Relaxed surfaces of TcW2Mo (Fm-3m)

Miller indices refer to the conventional cell with roughly a = 6.2 Å. A slab's termination, or an adsorbate's site, needn't be the most stable one. Unless it was free, the lattice is the bulk crystal's, which may come from another functional.

A (110) slab (7 Mo, 7 Tc and 14 W atoms), relaxed in PBEsol:
28
Lattice="4.4124 0 0 0 6.2401 0 0 0 27.9772" pbc="T T F"
W 2.206 1.554 7.438
Mo 0 3.12 7.433
W 2.206 4.686 7.438
Tc 0 0 7.497
W 0 1.57 9.533
W 0 4.67 9.533
Mo 2.206 0 9.591
Tc 2.206 3.12 9.579
Tc 0 0 11.789
W 2.206 1.564 11.783
Mo 0 3.12 11.786
W 2.206 4.676 11.783
Mo 2.206 0 13.989
W 0 1.56 13.989
Tc 2.206 3.12 13.989
W 0 4.68 13.989
Tc 0 0 16.188
W 2.206 1.564 16.194
Mo 0 3.12 16.191
W 2.206 4.676 16.194
Mo 2.206 0 18.387
W 0 1.57 18.444
Tc 2.206 3.12 18.398
W 0 4.67 18.444
Tc 0 0 20.48
W 2.206 1.554 20.539
Mo 0 3.12 20.544
W 2.206 4.686 20.539

A (111) slab (4 Mo, 4 Tc and 8 W atoms), relaxed in PBEsol with the first 6 atoms held:
16
Lattice="4.4124 0 0 -2.2062 3.8212 0 0 0 28.2501" pbc="T T F"
W 0 0 11.873
Tc 0 2.547 12.774
W 2.206 1.274 13.675
Mo 0 0 14.575
W 0 2.547 15.476
Tc 2.206 1.274 16.377
Mo 0 2.547 7.57
W 2.206 1.274 8.355
Tc 0 0 9.17
W 0 2.547 10.033
Mo 2.206 1.274 10.976
W 0 0 17.311
Mo 0 2.547 18.15
W 2.206 1.274 19.293
Tc 0 0 19.885
W 0 2.547 20.602

A (331) slab (16 Mo, 16 Tc and 32 W atoms), relaxed in PBEsol:
64
Lattice="4.4124 0 0 0 19.2332 0 0 0 26.1925" pbc="T T F"
Mo 0 2.915 7.539
W 2.206 1.475 7.912
W 0 10.98 7.967
Tc 0 19.157 8.222
Tc 2.206 9.583 8.258
W 0 8.027 8.548
W 2.206 17.739 8.52
Mo 2.206 6.565 8.839
Mo 0 16.172 8.887
W 0 5.016 9.152
W 2.206 14.694 9.249
Tc 2.206 3.564 9.492
Tc 0 13.139 9.546
W 2.206 11.735 9.69
W 0 2.014 9.841
Mo 2.206 0.495 10.268
Mo 0 10.116 10.255
W 2.206 8.604 10.568
W 0 18.192 10.574
Tc 0 7.082 10.959
Tc 2.206 16.696 10.988
W 2.206 5.597 11.26
W 0 15.2 11.285
Mo 0 4.062 11.64
Mo 2.206 13.67 11.664
W 2.206 2.574 11.994
W 0 12.173 11.984
Tc 2.206 10.653 12.334
Tc 0 1.016 12.408
W 0 9.114 12.748
W 2.206 18.747 12.747
Mo 2.206 7.6 13.091
Mo 0 17.2 13.102
W 0 6.054 13.445
W 2.206 15.686 13.445
Tc 2.206 4.551 13.785
Tc 0 14.148 13.859
W 0 2.994 14.199
W 2.206 12.628 14.209
Mo 0 11.131 14.528
Mo 2.206 1.506 14.552
W 2.206 9.601 14.908
W 0 19.204 14.932
Tc 0 8.105 15.205
Tc 2.206 17.719 15.233
W 2.206 6.608 15.619
W 0 16.197 15.625
Mo 0 5.073 15.925
Mo 2.206 14.684 15.938
W 2.206 3.554 16.351
W 0 13.066 16.503
Tc 2.206 11.662 16.647
Tc 0 2.003 16.7
W 0 10.107 16.944
W 2.206 0.552 17.041
Mo 2.206 8.629 17.305
Mo 0 18.236 17.354
W 2.206 16.774 17.644
W 0 7.062 17.673
Tc 0 15.218 17.934
Tc 2.206 5.644 17.97
W 2.206 13.821 18.226
W 0 4.093 18.28
Mo 2.206 2.653 18.654

A (211) slab (9 Mo, 9 Tc and 18 W atoms), relaxed in PBEsol:
36
Lattice="4.4124 0 0 0 10.8081 0 0 0 24.93" pbc="T T F"
Mo 2.206 9.086 7.484
W 2.206 0.952 7.565
Tc 2.206 3.63 7.581
W 2.206 6.413 7.573
Tc 0 0.067 8.638
W 0 2.723 8.57
Mo 0 5.459 8.631
W 0 8.155 8.597
Mo 2.206 1.789 9.931
W 2.206 4.48 9.902
Tc 2.206 7.185 9.929
W 2.206 9.861 9.88
W 0 0.866 11.175
Tc 0 3.579 11.166
W 0 6.287 11.166
Mo 0 8.983 11.181
Tc 2.206 0 12.465
W 2.206 2.696 12.461
Mo 2.206 5.404 12.465
W 2.206 8.112 12.469
Mo 0 1.825 13.749
W 0 4.521 13.764
Tc 0 7.229 13.764
W 0 9.942 13.755
W 2.206 0.948 15.05
Tc 2.206 3.623 15.001
W 2.206 6.328 15.028
Mo 2.206 9.019 14.999
W 0 2.653 16.333
Mo 0 5.349 16.299
Tc 0 10.741 16.292
W 0 8.085 16.36
Tc 2.206 7.178 17.349
Mo 2.206 1.723 17.446
W 2.206 4.395 17.357
W 2.206 9.856 17.365

A (311) slab (14 Mo, 14 Tc and 28 W atoms), relaxed in PBEsol:
56
Lattice="4.4124 0 0 0 14.6342 0 0 0 27.9101" pbc="T T F"
Tc 0 14.531 7.589
W 0 12.045 8.039
W 2.206 4.711 8.09
Mo 2.206 2.115 8.406
Mo 0 9.35 8.401
W 2.206 14.011 8.708
W 0 6.747 8.876
Tc 0 4.053 9.23
Tc 2.206 11.387 9.249
W 0 1.375 9.644
W 2.206 8.653 9.647
Mo 2.206 5.998 10.202
Mo 0 13.295 10.222
W 0 10.569 10.623
W 2.206 3.296 10.667
Tc 2.206 0.637 11.135
Tc 0 7.947 11.151
W 0 5.282 11.612
W 2.206 12.613 11.589
Mo 0 2.653 12.061
Mo 2.206 9.966 12.05
W 2.206 7.338 12.538
W 0 0.017 12.552
Tc 2.206 4.662 13.029
Tc 0 11.975 13.032
W 2.206 1.991 13.503
W 0 9.333 13.489
Mo 0 6.652 13.955
Mo 2.206 13.969 13.955
W 0 3.971 14.421
W 2.206 11.313 14.407
Tc 0 1.329 14.878
Tc 2.206 8.642 14.881
W 2.206 5.965 15.372
W 0 13.287 15.358
Mo 0 10.651 15.849
Mo 2.206 3.337 15.86
W 2.206 0.691 16.321
W 0 8.022 16.299
Tc 0 5.357 16.76
Tc 2.206 12.667 16.775
W 2.206 10.008 17.243
W 0 2.735 17.287
Mo 0 0.008 17.688
Mo 2.206 7.306 17.709
W 2.206 4.651 18.263
W 0 11.929 18.266
Tc 2.206 1.917 18.661
Tc 0 9.251 18.68
W 0 6.557 19.034
W 2.206 13.927 19.202
Mo 0 3.954 19.509
Mo 2.206 11.189 19.505
W 2.206 8.593 19.82
W 0 1.259 19.871
Tc 0 13.407 20.321

A (221) slab (10 Mo, 10 Tc and 20 W atoms), relaxed in PBEsol:
40
Lattice="4.4124 0 0 0 13.2372 0 0 0 25.1401" pbc="T T F"
W 2.206 1.281 7.635
Mo 2.206 6.498 8.068
Tc 0 13.197 8.106
W 2.206 11.673 8.547
W 0 5.131 8.587
Tc 2.206 3.592 8.959
Mo 0 10.274 8.984
W 0 2.268 9.28
W 2.206 8.779 9.445
Tc 0 7.396 9.92
Mo 2.206 0.714 10.014
W 2.206 5.882 10.457
W 0 12.505 10.514
Mo 0 4.407 11.011
Tc 2.206 11.029 11.038
W 2.206 2.938 11.492
W 0 9.593 11.481
Tc 0 1.484 12.008
Mo 2.206 8.092 12.011
W 0 6.639 12.493
W 2.206 13.217 12.647
Tc 2.206 5.135 13.132
Mo 0 11.764 13.129
W 0 3.68 13.648
W 2.206 10.263 13.659
Mo 2.206 2.212 14.129
Tc 0 8.827 14.102
W 2.206 7.351 14.627
W 0 0.736 14.684
Mo 0 5.905 15.126
Tc 2.206 12.46 15.22
W 0 11.077 15.696
W 2.206 4.351 15.86
Tc 0 3.026 16.181
Mo 2.206 9.581 16.156
W 2.206 1.488 16.553
W 0 8.182 16.593
Tc 2.206 6.659 17.034
Mo 0 0.121 17.072
W 0 5.338 17.505
